Relaxed structures from a DFT study of one Ag atom on free-standing pristine hexagonal bilayer SiO2

They can include metastable forms and reference structures, such as a clean host or a free molecule. Learned potentials proposed many of the starting structures, and made any amorphous part.

A slab (8 O and 4 Si atoms), relaxed in r2SCAN+rVV10:
12
Lattice="5.2618 0 0 -2.6309 4.5569 0 0 0 18" pbc="T T F"
O 2.631 0 6.852
O -1.315 2.278 6.852
O 1.315 2.278 6.852
Si 2.631 1.519 7.388
Si 0 3.038 7.388
O 2.631 1.519 9
O 0 3.038 9
Si 2.631 1.519 10.612
Si 0 3.038 10.612
O 2.631 0 11.148
O -1.315 2.278 11.148
O 1.315 2.278 11.148

A slab (56 O and 28 Si atoms), relaxed in r2SCAN+rVV10:
84
Lattice="13.1546 4.5569 0 -10.5236 9.1137 0 0 0 18" pbc="T T F"
O -1.32 2.284 6.854
O 1.31 2.276 6.853
O 3.941 2.28 6.852
O 0.002 4.558 6.852
O 5.261 4.556 6.851
O 10.524 4.559 6.852
O -6.582 6.834 6.851
O -3.951 6.837 6.85
O -1.319 6.832 6.852
O 1.312 6.838 6.853
O 3.943 6.834 6.851
O 6.574 6.836 6.851
O 9.205 6.835 6.852
O -7.895 9.113 6.852
O -2.632 9.114 6.851
O 2.63 9.114 6.852
O 7.89 9.114 6.85
O -3.953 11.387 6.851
O -1.322 11.398 6.852
O 1.309 11.39 6.852
O 3.941 11.394 6.85
Si 2.627 1.518 7.389
Si -0.003 3.039 7.39
Si 5.258 3.037 7.388
Si -5.265 6.076 7.387
Si -0.002 6.076 7.389
Si 5.259 6.075 7.388
Si 10.521 6.077 7.389
Si -7.897 7.594 7.388
Si -2.634 7.595 7.387
Si 2.629 7.596 7.388
Si 7.89 7.595 7.388
Si -2.635 10.633 7.388
Si 2.627 10.633 7.388
Si -0.004 12.154 7.388
O 2.629 1.518 9.001
O -0.002 3.04 9.001
O 5.258 3.038 9
O -5.264 6.076 8.999
O -0.002 6.076 9
O 5.259 6.075 8.999
O 10.521 6.077 9.001
O -7.899 7.594 8.999
O -2.635 7.595 8.999
O 2.631 7.596 9
O 7.89 7.596 8.999
O -2.633 10.632 8.999
O 2.628 10.634 9
O -0.003 12.155 9
Si 2.629 1.519 10.612
Si -0.002 3.039 10.613
Si 5.259 3.038 10.611
Si -5.263 6.077 10.61
Si -0.001 6.076 10.612
Si 5.26 6.076 10.611
Si 10.522 6.078 10.612
Si -7.896 7.595 10.611
Si -2.632 7.595 10.61
Si 2.63 7.596 10.611
Si 7.891 7.596 10.611
Si -2.633 10.633 10.611
Si 2.628 10.634 10.611
Si -0.002 12.154 10.611
O -1.322 2.288 11.149
O 1.309 2.27 11.149
O 3.939 2.286 11.149
O -5.256 4.558 11.148
O 0.008 4.558 11.15
O 5.267 4.557 11.147
O 10.531 4.559 11.149
O -6.583 6.829 11.146
O -3.952 6.843 11.147
O -1.321 6.829 11.147
O 1.312 6.842 11.148
O 3.943 6.831 11.148
O 6.573 6.841 11.147
O 9.203 6.831 11.149
O -7.887 9.113 11.148
O -2.622 9.114 11.147
O 2.636 9.115 11.148
O -3.953 11.384 11.147
O -1.323 11.402 11.147
O 1.309 11.387 11.147
O 3.94 11.4 11.149

A slab (1 Ag, 56 O and 28 Si atoms, net moment 1 μB), relaxed in r2SCAN+rVV10:
85
Lattice="13.1546 4.5569 0 -10.5236 9.1137 0 0 0 18" pbc="T T F"
O -1.324 2.291 5.875
O 1.307 2.267 5.875
O 3.938 2.291 5.875
O -5.249 4.557 5.876
O 0.012 4.557 5.875
O 5.275 4.557 5.876
O 10.536 4.557 5.875
O -6.585 6.824 5.875
O -3.954 6.847 5.876
O -1.323 6.824 5.876
O 1.307 6.847 5.876
O 3.938 6.823 5.876
O 6.569 6.848 5.876
O 9.2 6.823 5.876
O -7.88 9.114 5.875
O -2.618 9.114 5.876
O 2.644 9.114 5.875
O -3.954 11.38 5.876
O -1.324 11.404 5.875
O 1.307 11.38 5.875
O 3.938 11.404 5.875
Si 2.63 1.519 6.411
Si -0.001 3.038 6.412
Si 5.261 3.038 6.413
Si -5.263 6.076 6.413
Si -0.001 6.076 6.413
Si 5.261 6.076 6.413
Si 10.522 6.076 6.412
Si -7.894 7.595 6.412
Si -2.632 7.595 6.413
Si 2.63 7.595 6.413
Si 7.891 7.595 6.413
Si -2.632 10.633 6.413
Si 2.63 10.633 6.412
Si -0.001 12.152 6.412
O 2.63 1.519 8.023
O -0.001 3.038 8.023
O 5.26 3.038 8.024
O -5.263 6.076 8.024
O -0.001 6.076 8.024
O 5.261 6.076 8.024
O 10.522 6.076 8.023
O -7.894 7.595 8.023
O -2.632 7.595 8.024
O 2.63 7.595 8.024
O 7.892 7.595 8.024
O -2.632 10.633 8.024
O 2.63 10.633 8.023
O -0.001 12.152 8.023
Si 2.632 1.521 9.634
Si -0.002 3.041 9.634
Si 5.262 3.039 9.636
Si -5.262 6.076 9.636
Si -0.001 6.077 9.636
Si 5.261 6.076 9.636
Si 10.52 6.077 9.634
Si -7.892 7.594 9.634
Si -2.632 7.595 9.636
Si 2.63 7.594 9.636
Si 7.891 7.595 9.636
Si -2.633 10.632 9.636
Si 2.63 10.63 9.634
Si -0.003 12.15 9.634
O -1.321 2.286 10.171
O 1.311 2.273 10.171
O 3.942 2.286 10.172
O -5.255 4.557 10.172
O 0.006 4.558 10.172
O 5.269 4.557 10.172
O 10.529 4.557 10.171
O -6.581 6.829 10.172
O -3.951 6.841 10.172
O -1.32 6.83 10.172
O 1.31 6.842 10.172
O 3.941 6.828 10.172
O 6.572 6.843 10.172
O 9.202 6.829 10.172
O -7.886 9.114 10.171
O -2.625 9.114 10.172
O 2.638 9.113 10.172
O -3.951 11.386 10.172
O -1.321 11.398 10.172
O 1.31 11.385 10.171
O 3.942 11.398 10.171
Ag 0 0 12.125

A slab (1 Ag, 56 O and 28 Si atoms, net moment 1 μB), relaxed in r2SCAN+rVV10:
85
Lattice="13.1546 4.5569 0 -10.5236 9.1137 0 0 0 18" pbc="T T F"
O 1.337 2.245 5.862
O -1.295 2.276 5.862
O 3.967 2.276 5.862
O -5.214 4.539 5.862
O 0.048 4.539 5.862
O 5.31 4.539 5.862
O 10.572 4.539 5.862
O -6.557 6.802 5.862
O -3.926 6.833 5.862
O -1.295 6.802 5.862
O 1.336 6.834 5.862
O 3.967 6.802 5.862
O 6.598 6.833 5.862
O 9.229 6.802 5.862
O -7.845 9.096 5.862
O -2.583 9.096 5.862
O 2.679 9.096 5.862
O -3.926 11.359 5.862
O -1.295 11.39 5.862
O 1.336 11.359 5.862
O 3.967 11.39 5.862
Si 2.661 1.501 6.399
Si 0.03 3.02 6.398
Si 5.292 3.02 6.399
Si -5.232 6.058 6.398
Si 0.03 6.058 6.398
Si 5.291 6.058 6.399
Si 10.554 6.058 6.398
Si -7.863 7.577 6.399
Si -2.601 7.577 6.398
Si 2.661 7.577 6.399
Si 7.922 7.577 6.398
Si -2.601 10.615 6.399
Si 2.661 10.615 6.399
Si 0.03 12.134 6.399
O 2.66 1.501 8.01
O 0.03 3.02 8.01
O 5.292 3.02 8.01
O -5.232 6.058 8.01
O 0.03 6.058 8.01
O 5.292 6.058 8.01
O 10.554 6.058 8.01
O -7.862 7.577 8.01
O -2.601 7.577 8.01
O 2.66 7.577 8.01
O 7.923 7.577 8.01
O -2.601 10.615 8.01
O 2.661 10.615 8.01
O 0.03 12.134 8.01
Si 2.662 1.501 9.622
Si 0.032 3.019 9.621
Si 5.292 3.02 9.622
Si -5.234 6.059 9.621
Si 0.032 6.059 9.621
Si 5.291 6.058 9.622
Si 10.554 6.056 9.621
Si -7.864 7.577 9.622
Si -2.601 7.579 9.621
Si 2.661 7.578 9.622
Si 7.921 7.576 9.621
Si -2.601 10.616 9.622
Si 2.661 10.615 9.622
Si 0.03 12.133 9.622
O -1.288 2.266 10.158
O 1.343 2.255 10.158
O 3.974 2.266 10.158
O -5.226 4.539 10.158
O 0.037 4.539 10.158
O 5.298 4.539 10.158
O 10.56 4.539 10.158
O -6.551 6.812 10.158
O -3.92 6.824 10.158
O -1.289 6.813 10.158
O 1.342 6.824 10.158
O 3.973 6.812 10.158
O 6.604 6.823 10.158
O 9.235 6.812 10.158
O -7.857 9.096 10.158
O -2.595 9.097 10.158
O 2.668 9.096 10.158
O -3.92 11.37 10.158
O -1.289 11.38 10.158
O 1.342 11.369 10.158
O 3.973 11.38 10.158
Ag -2.603 4.538 12.138

A slab (1 Ag, 56 O and 28 Si atoms, net moment 1 μB), relaxed in r2SCAN+rVV10:
85
Lattice="13.1546 4.5569 0 -10.5236 9.1137 0 0 0 18" pbc="T T F"
O 3.943 2.289 6.839
O 0.004 4.56 6.838
O -6.577 6.83 6.84
O 9.199 6.829 6.839
O 2.638 9.11 6.839
O -1.323 11.397 6.839
O -1.326 2.293 6.857
O 1.314 2.281 6.857
O -5.253 4.558 6.856
O 5.273 4.558 6.852
O 10.522 4.556 6.855
O -3.949 6.842 6.852
O -1.319 6.832 6.853
O 1.311 6.841 6.855
O 3.94 6.825 6.852
O 6.569 6.848 6.853
O -7.878 9.115 6.857
O -2.625 9.114 6.852
O -3.952 11.385 6.855
O 1.307 11.377 6.856
O 3.948 11.389 6.856
Si 2.636 1.524 7.387
Si -0.003 3.046 7.387
Si 5.26 3.039 7.388
Si -5.262 6.078 7.388
Si -0.002 6.075 7.388
Si 5.261 6.076 7.389
Si 10.515 6.079 7.386
Si -7.887 7.592 7.387
Si -2.631 7.596 7.389
Si 2.63 7.594 7.388
Si 7.892 7.595 7.388
Si -2.631 10.633 7.388
Si 2.631 10.625 7.386
Si -0.007 12.148 7.386
Ag -0.001 0 8.993
O 2.668 1.542 9
O 5.254 3.037 9
O -0.002 3.083 9
O -5.267 6.083 9.001
O -0.004 6.068 9
O 5.261 6.076 9
O 10.483 6.097 9
O -7.856 7.573 9
O -2.632 7.595 9
O 2.633 7.6 9
O 7.896 7.591 9
O -2.626 10.634 9
O 2.631 10.589 8.999
O -0.038 12.13 8.999
Si 2.635 1.524 10.613
Si -0.003 3.045 10.613
Si 5.26 3.038 10.612
Si -5.262 6.077 10.613
Si -0.002 6.075 10.612
Si 5.261 6.076 10.611
Si 10.515 6.079 10.613
Si -7.887 7.592 10.613
Si -2.631 7.595 10.612
Si 2.631 7.594 10.612
Si 7.891 7.595 10.613
Si -2.632 10.632 10.612
Si 2.631 10.625 10.613
Si -0.007 12.147 10.613
O -1.323 2.288 11.143
O 1.317 2.285 11.143
O -5.262 4.557 11.145
O 5.265 4.557 11.148
O 10.514 4.556 11.143
O -3.945 6.834 11.149
O -1.315 6.837 11.148
O 1.314 6.835 11.145
O 3.944 6.832 11.148
O 6.574 6.839 11.148
O -7.884 9.114 11.143
O -2.633 9.114 11.148
O -3.949 11.39 11.145
O 1.31 11.382 11.142
O 3.951 11.383 11.143
O 3.946 2.283 11.161
O -0.002 4.56 11.162
O -6.575 6.835 11.161
O 9.202 6.835 11.161
O 2.631 9.11 11.16
O -1.32 11.391 11.16

A slab (56 O and 28 Si atoms), relaxed in r2SCAN+rVV10:
84
Lattice="13.1546 4.5569 0 -10.5236 9.1137 0 0 0 18" pbc="T T F"
O -1.315 2.276 6.853
O 1.315 2.277 6.853
O 3.946 2.28 6.85
O 6.577 2.279 6.852
O -5.261 4.557 6.852
O -0.001 4.555 6.85
O 5.263 4.558 6.852
O 10.523 4.556 6.853
O -6.577 6.835 6.85
O -3.946 6.835 6.852
O -1.316 6.835 6.852
O 1.314 6.835 6.853
O 3.945 6.835 6.852
O 6.576 6.838 6.852
O 9.208 6.835 6.85
O -7.892 9.113 6.854
O -2.632 9.114 6.851
O 2.63 9.114 6.851
O -1.316 11.391 6.85
O 1.316 11.394 6.853
O 3.946 11.393 6.853
Si 2.632 1.519 7.389
Si 0 3.037 7.389
Si 5.262 3.039 7.388
Si -5.262 6.076 7.388
Si -0.001 6.074 7.389
Si 5.262 6.077 7.388
Si 10.523 6.075 7.388
Si -7.892 7.594 7.389
Si -2.631 7.595 7.388
Si 2.63 7.595 7.389
Si 7.893 7.595 7.388
Si -2.631 10.633 7.388
Si 2.631 10.633 7.389
Si -0.001 12.151 7.389
O 2.633 1.52 9
O -0.001 3.038 9
O 5.261 3.038 9
O -5.264 6.076 9
O -0.001 6.073 9
O 5.262 6.077 9
O 10.522 6.076 9
O -7.891 7.593 9
O -2.631 7.595 9
O 2.629 7.597 9
O 7.894 7.595 9
O -2.632 10.633 9
O 2.631 10.632 9
O -0.002 12.15 9
Si 2.632 1.519 10.612
Si 0 3.037 10.612
Si 5.261 3.039 10.612
Si -5.262 6.076 10.612
Si 0 6.074 10.612
Si 5.262 6.077 10.612
Si 10.523 6.075 10.612
Si -7.892 7.594 10.612
Si -2.631 7.595 10.612
Si 2.63 7.596 10.612
Si 7.893 7.594 10.612
Si -2.632 10.633 10.612
Si 2.631 10.633 10.612
Si -0.001 12.151 10.612
O -1.289 2.23 11.146
O 3.972 2.234 11.149
O 1.341 2.322 11.146
O 6.603 2.325 11.147
O -0.054 4.556 11.149
O 5.209 4.558 11.147
O 10.471 4.556 11.146
O -3.92 6.788 11.147
O 1.341 6.789 11.147
O 6.603 6.79 11.148
O -6.551 6.881 11.15
O -1.289 6.881 11.148
O 3.972 6.882 11.147
O 9.234 6.881 11.149
O -7.945 9.113 11.146
O -2.686 9.114 11.148
O 2.577 9.114 11.149
O 7.84 9.113 11.147
O -1.29 11.346 11.148
O 3.972 11.347 11.147
O 1.342 11.439 11.146
